Relaxed point defects in Sb3AsS6 (Pmc21)

Each is one defect in a periodic cell, named by the atoms that it adds and removes. Nearby atoms may have rearranged, and its site needn't be the most stable one. Unless it was free, the lattice is the bulk crystal's, which may come from another functional.

Ga in place of one Sb atom (As6GaS36Sb17, charge -2), relaxed in r2SCAN+rVV10:
60
Lattice="0 -11.0605 0 -11.2973 0 0 0 0 -11.5285" pbc="T T T"
Sb -11.278 -10.129 -11.512
S -7.54 -4.256 -11.415
S -3.759 -4.253 -11.412
S -11.295 -4.241 -11.415
S -5.629 -8.899 -10.45
S -9.394 -8.923 -10.395
S -1.87 -8.926 -10.399
Sb -9.41 -2.485 -10.24
Sb -5.647 -2.479 -10.206
Sb -1.891 -2.481 -10.24
S -11.293 -0.719 -9.573
S -7.515 -0.702 -9.588
S -3.771 -0.7 -9.596
S -9.457 -6.139 -8.628
S -5.642 -6.104 -8.571
S -1.833 -6.139 -8.63
Ga -0.003 -7.972 -7.898
Sb -3.711 -7.872 -7.862
Sb -7.585 -7.882 -7.849
S -11.289 -3.499 -7.654
S -7.431 -3.436 -7.614
S -3.795 -3.44 -7.621
As -9.475 -4.811 -6.87
As -1.836 -4.796 -6.871
As -5.634 -4.643 -6.797
S -9.41 -9.636 -6.724
S -5.648 -9.614 -6.72
S -1.88 -9.634 -6.732
Sb -7.542 -0.861 -5.736
Sb -3.782 -0.858 -5.724
Sb -0.015 -0.826 -5.735
S -0.001 -6.852 -5.586
S -7.566 -6.817 -5.641
S -3.73 -6.816 -5.649
S -9.435 -2.171 -4.7
S -5.669 -2.214 -4.683
S -1.893 -2.169 -4.69
Sb -9.484 -8.469 -4.565
Sb -1.829 -8.468 -4.572
Sb -5.662 -8.694 -4.432
S -7.512 -10.382 -3.754
S -0.008 -10.329 -3.798
S -3.81 -10.385 -3.749
S -9.425 -4.987 -2.812
S -5.657 -4.98 -2.805
S -1.887 -4.983 -2.807
Sb -7.527 -3.151 -2.106
Sb -0.009 -3.166 -2.121
Sb -3.787 -3.147 -2.102
S -7.54 -7.578 -1.766
S -3.782 -7.574 -1.771
S -0.021 -7.591 -1.742
As -9.431 -6.297 -0.959
As -5.671 -6.305 -0.952
As -1.907 -6.301 -0.955
S -9.414 -1.47 -0.977
S -5.651 -1.489 -0.986
S -1.885 -1.472 -0.984
Sb -7.516 -10.138 -0.026
Sb -3.749 -10.13 -0.04

Ga in place of one Sb atom (As6GaS36Sb17), relaxed in r2SCAN+rVV10:
60
Lattice="0 -11.0605 0 -11.2973 0 0 0 0 -11.5285" pbc="T T T"
Sb -11.275 -10.153 -11.526
S -7.522 -4.256 -11.411
S -3.772 -4.258 -11.413
S 0.001 -4.285 -11.417
S -5.622 -8.914 -10.469
S -9.39 -8.892 -10.441
S -1.852 -8.896 -10.426
Sb -9.406 -2.472 -10.251
Sb -5.637 -2.496 -10.251
Sb -1.87 -2.481 -10.248
S -11.289 -0.713 -9.566
S -7.529 -0.716 -9.601
S -3.749 -0.721 -9.588
S -5.648 -6.104 -8.649
S -9.608 -6.24 -8.48
S -1.681 -6.238 -8.475
Sb -7.619 -7.904 -7.902
Sb -3.687 -7.918 -7.897
S -7.616 -3.55 -7.635
S -3.676 -3.558 -7.609
S -11.283 -3.469 -7.558
Ga -0.005 -7.591 -7.323
S -5.641 -9.636 -6.794
S -9.633 -9.352 -6.844
S -1.694 -9.357 -6.834
As -5.639 -4.845 -6.807
As -1.854 -4.75 -6.714
As -9.432 -4.734 -6.724
Sb -7.582 -0.916 -5.866
Sb -3.747 -0.899 -5.847
Sb -0.018 -0.922 -5.776
S -7.502 -6.815 -5.677
S -3.805 -6.799 -5.685
S -0.016 -6.648 -5.275
S -5.67 -2.15 -4.817
S -9.445 -2.182 -4.694
S -1.89 -2.182 -4.691
Sb -5.668 -8.629 -4.541
Sb -9.453 -8.512 -4.474
Sb -1.881 -8.512 -4.466
S -7.579 -10.376 -3.919
S -3.743 -10.374 -3.896
S -0.015 -10.309 -3.831
S -9.405 -4.995 -2.801
S -5.655 -4.991 -2.842
S -1.904 -4.994 -2.805
Sb -7.545 -3.178 -2.103
Sb -3.767 -3.184 -2.106
Sb -0.004 -3.194 -2.096
S -7.546 -7.606 -1.814
S -3.78 -7.611 -1.812
S -0.014 -7.603 -1.749
As -9.424 -6.33 -0.958
As -5.665 -6.337 -1.01
As -1.911 -6.331 -0.963
S -9.419 -1.487 -1
S -5.644 -1.483 -0.98
S -1.876 -1.489 -0.994
Sb -3.721 -10.152 -0.022
Sb -7.523 -10.143 -0.034

Ga in place of one Sb atom (As6GaS36Sb17, charge -1, atomic moments summing to 0.6 μB), relaxed in r2SCAN+rVV10:
60
Lattice="0 -11.0605 0 -11.2973 0 0 0 0 -11.5285" pbc="T T T"
Sb -3.716 -10.105 -11.521
S -7.514 -4.274 -11.428
S -3.803 -4.28 -11.43
S -0.007 -4.236 -11.392
Ga -11.295 -10.108 -11.196
S -5.641 -8.868 -10.454
S -9.408 -8.862 -10.449
S -1.875 -8.862 -10.444
Sb -5.655 -2.471 -10.257
Sb -9.433 -2.46 -10.236
Sb -1.859 -2.457 -10.238
S -7.542 -0.695 -9.576
S -3.761 -0.699 -9.575
S -0.002 -0.763 -9.529
S -9.396 -6.093 -8.57
S -5.631 -6.089 -8.585
S -1.873 -6.095 -8.566
Sb -11.281 -7.902 -7.875
Sb -7.529 -7.913 -7.89
Sb -3.738 -7.915 -7.89
S -7.509 -3.499 -7.554
S -3.738 -3.495 -7.551
S -11.276 -3.513 -7.539
S -9.409 -9.597 -6.757
S -1.871 -9.596 -6.757
S -5.645 -9.607 -6.746
As -9.381 -4.77 -6.72
As -5.623 -4.772 -6.74
As -1.861 -4.767 -6.718
Sb -7.549 -0.914 -5.799
Sb -3.781 -0.915 -5.802
Sb -0.013 -0.912 -5.791
S -7.524 -6.836 -5.651
S -11.293 -6.832 -5.647
S -3.763 -6.842 -5.647
S -9.432 -2.174 -4.692
S -5.667 -2.162 -4.698
S -1.903 -2.166 -4.693
Sb -9.414 -8.605 -4.475
Sb -5.644 -8.58 -4.491
Sb -1.88 -8.604 -4.475
S -7.537 -10.369 -3.831
S -3.767 -10.368 -3.831
S -0.002 -10.376 -3.817
S -5.66 -4.972 -2.86
S -9.436 -4.971 -2.817
S -1.888 -4.972 -2.829
Sb -0.018 -3.168 -2.084
Sb -7.573 -3.143 -2.087
Sb -3.748 -3.141 -2.085
S -7.593 -7.592 -1.812
S -3.743 -7.592 -1.814
S -0.015 -7.635 -1.831
As -9.46 -6.372 -1.006
As -1.872 -6.364 -1.015
As -5.66 -6.248 -1.014
S -9.435 -1.467 -0.976
S -5.653 -1.466 -0.985
S -1.885 -1.456 -0.976
Sb -7.566 -10.095 -0.001

Ga in place of one Sb atom (As6GaS36Sb17, charge -4), loosely relaxed in r2SCAN+rVV10:
60
Lattice="0 -11.0605 0 -11.2973 0 0 0 0 -11.5285" pbc="T T T"
S -11.277 -4.097 -11.287
S -7.522 -4.12 -11.287
S -3.755 -4.053 -11.294
S -9.394 -8.785 -10.602
S -5.612 -8.839 -10.523
S -1.864 -8.845 -10.521
Sb -9.368 -2.385 -10.203
Sb -5.625 -2.401 -10.202
Sb -1.839 -2.41 -10.2
S -11.257 -0.565 -9.559
S -7.511 -0.557 -9.57
S -3.746 -0.585 -9.552
S -5.644 -6.085 -8.681
S -1.903 -6.082 -8.665
S -9.421 -6.157 -8.599
Sb -3.774 -7.783 -7.934
Sb -11.24 -7.994 -7.816
Sb -7.603 -8.038 -7.8
S -11.253 -3.492 -7.632
S -7.572 -3.517 -7.631
S -3.733 -3.466 -7.61
S -5.669 -9.664 -6.771
S -9.415 -9.566 -6.764
S -1.893 -9.647 -6.781
As -9.452 -4.762 -6.813
As -5.737 -4.818 -6.819
As -1.915 -4.761 -6.82
Sb -3.802 -0.985 -5.812
S -7.482 -6.79 -5.675
S -3.771 -6.758 -5.72
S -0.053 -6.798 -5.685
Sb -7.567 -0.832 -5.728
Sb -0.033 -0.844 -5.71
S -5.682 -2.242 -4.749
S -1.918 -2.233 -4.727
S -9.444 -2.142 -4.662
Sb -5.739 -8.657 -4.481
Sb -1.846 -8.654 -4.519
Ga -9.422 -8.388 -4.351
S -7.513 -10.377 -3.795
S -3.779 -10.421 -3.847
S -0.044 -10.356 -3.8
S -9.442 -4.966 -2.775
S -5.603 -4.921 -2.715
S -1.925 -4.908 -2.706
Sb -11.265 -3.184 -2.04
Sb -7.551 -3.229 -2.043
Sb -3.769 -3.11 -2.046
S -7.236 -7.65 -1.933
S -3.682 -7.609 -1.885
S -0.159 -7.579 -1.908
As -9.548 -6.676 -1.138
As -5.603 -6.533 -0.981
As -1.973 -6.457 -0.956
S -9.395 -1.4 -0.961
S -5.663 -1.375 -0.939
S -1.859 -1.354 -0.93
Sb -3.712 -10.171 -0.051
Sb -11.259 -10.14 -0.065
Sb -7.464 -10.11 -0.09

Ga in place of one Sb atom (As6GaS36Sb17, charge -3, atomic moments summing to 0.5 μB), loosely relaxed in r2SCAN+rVV10:
60
Lattice="0 -11.0605 0 -11.2973 0 0 0 0 -11.5285" pbc="T T T"
S -11.274 -4.154 -11.342
S -7.537 -4.175 -11.332
S -3.755 -4.082 -11.331
S -9.391 -8.804 -10.584
S -5.612 -8.865 -10.48
S -1.864 -8.865 -10.499
Sb -1.853 -2.46 -10.205
Sb -9.382 -2.423 -10.209
Sb -5.645 -2.449 -10.206
S -11.263 -0.609 -9.554
S -7.523 -0.607 -9.568
S -3.752 -0.646 -9.558
S -5.65 -6.075 -8.666
S -9.423 -6.142 -8.587
S -1.881 -6.074 -8.649
Sb -3.768 -7.781 -7.927
Sb -11.235 -7.986 -7.805
Sb -7.597 -8.019 -7.794
S -11.245 -3.476 -7.609
S -7.577 -3.506 -7.602
S -3.727 -3.464 -7.578
S -5.658 -9.641 -6.778
S -1.899 -9.632 -6.784
As -9.437 -4.757 -6.794
As -5.72 -4.842 -6.784
As -1.9 -4.774 -6.793
S -9.405 -9.543 -6.713
Sb -3.799 -0.984 -5.794
S -7.48 -6.774 -5.67
S -0.046 -6.807 -5.662
S -3.769 -6.718 -5.729
Sb -7.562 -0.825 -5.728
Sb -0.028 -0.837 -5.719
S -5.689 -2.232 -4.724
S -1.904 -2.217 -4.708
S -9.443 -2.116 -4.652
Sb -5.723 -8.652 -4.485
Sb -1.846 -8.648 -4.518
Ga -9.436 -8.41 -4.347
S -3.783 -10.418 -3.831
S -7.514 -10.348 -3.799
S -0.04 -10.332 -3.804
S -9.437 -4.965 -2.871
S -5.595 -4.909 -2.744
S -1.928 -4.899 -2.745
Sb -11.28 -3.156 -2.058
Sb -7.541 -3.196 -2.052
Sb -3.773 -3.093 -2.073
S -7.196 -7.643 -1.937
S -3.719 -7.59 -1.866
S -0.23 -7.577 -1.932
As -9.52 -6.605 -1.264
As -5.574 -6.446 -0.988
As -1.961 -6.38 -0.973
S -9.4 -1.416 -0.96
S -5.675 -1.415 -0.944
S -1.845 -1.392 -0.933
Sb -7.488 -10.125 -0.061
Sb -11.269 -10.172 -0.038
Sb -3.731 -10.178 -0.019
